Relaxed surfaces of LaCoGe (P4/nmm)

Miller indices refer to the conventional cell with roughly a = 4.2 Å, c = 7.0 Å. A slab's termination, or an adsorbate's site, needn't be the most stable one. Unless it was free, the lattice is the bulk crystal's, which may come from another functional.

A (001) slab with OH added as an adsorbate (Co16Ge16HLa16O, net moment 0.5 μB), relaxed in r2SCAN with the first 24 atoms held:
50
Lattice="6.1147 0 0 0 12.2019 0 0 0 26.6139" pbc="T T F"
La 4.586 3.05 6.612
La 4.586 9.151 6.612
La 1.529 6.099 6.651
La 1.529 12.2 6.651
Ge 4.586 0 7.44
Ge 1.529 3.05 7.42
Ge 4.586 6.101 7.44
Ge 1.529 9.151 7.42
Co 3.058 1.573 8.65
Co 6.114 1.573 8.65
Co 3.058 7.673 8.65
Co 6.114 7.673 8.65
Co 3.058 4.529 8.651
Co 6.114 4.529 8.651
Co 3.058 10.63 8.651
Co 6.114 10.63 8.651
Ge 1.529 0.001 9.872
Ge 4.586 3.05 9.9
Ge 1.529 6.102 9.872
Ge 4.586 9.151 9.9
La 4.586 0 10.714
La 1.529 3.052 10.745
La 4.586 6.101 10.714
La 1.529 9.153 10.745
La 4.578 3.044 13.371
La 1.54 6.095 13.351
La 4.604 9.158 13.392
La 1.514 12.186 13.366
Ge 4.601 6.095 14.233
Ge 1.536 9.153 14.24
Ge 4.579 12.193 14.222
Ge 1.519 3.043 14.274
Co 3.027 1.451 15.424
Co 3.065 4.612 15.445
Co 3.097 7.609 15.432
Co 6.088 1.482 15.461
Co 0.002 4.609 15.469
Co 0.019 7.577 15.464
Co 0 10.719 15.481
Co 3.054 10.716 15.48
Ge 4.488 2.996 16.588
Ge 1.61 6.138 16.609
Ge 1.513 0.037 16.702
Ge 4.601 9.123 16.686
La 1.546 9.17 17.465
La 4.563 12.189 17.502
La 1.343 3.195 17.632
La 4.759 5.96 17.635
O 6.103 4.538 19.214
H 5.565 4.02 19.822

A (001) slab with OH added as an adsorbate (Co16Ge16HLa16O, net moment 0.5 μB), relaxed in r2SCAN with the first 24 atoms held:
50
Lattice="6.1147 0 0 0 12.2019 0 0 0 26.6139" pbc="T T F"
La 4.586 3.05 6.612
La 4.586 9.151 6.612
La 1.529 6.099 6.651
La 1.529 12.2 6.651
Ge 4.586 0 7.44
Ge 1.529 3.05 7.42
Ge 4.586 6.101 7.44
Ge 1.529 9.151 7.42
Co 3.058 1.573 8.65
Co 6.114 1.573 8.65
Co 3.058 7.673 8.65
Co 6.114 7.673 8.65
Co 3.058 4.529 8.651
Co 6.114 4.529 8.651
Co 3.058 10.63 8.651
Co 6.114 10.63 8.651
Ge 1.529 0.001 9.872
Ge 4.586 3.05 9.9
Ge 1.529 6.102 9.872
Ge 4.586 9.151 9.9
La 4.586 0 10.714
La 1.529 3.052 10.745
La 4.586 6.101 10.714
La 1.529 9.153 10.745
La 4.577 3.044 13.376
La 1.539 6.094 13.351
La 4.607 9.157 13.393
La 1.517 12.185 13.368
Ge 4.6 6.093 14.234
Ge 1.538 9.15 14.242
Ge 4.579 12.19 14.224
Ge 1.516 3.04 14.273
Co 3.031 1.453 15.43
Co 3.06 4.612 15.445
Co 3.103 7.61 15.433
Co 6.091 1.478 15.461
Co 0.003 4.61 15.467
Co 0.021 7.575 15.468
Co 0.001 10.715 15.483
Co 3.058 10.713 15.483
Ge 4.493 3 16.594
Ge 1.613 6.142 16.607
Ge 1.516 0.033 16.7
Ge 4.604 9.122 16.693
La 1.55 9.172 17.467
La 4.568 12.194 17.505
La 1.328 3.179 17.631
La 4.741 5.941 17.635
O 0.052 4.604 19.21
H 0.598 5.14 19.794
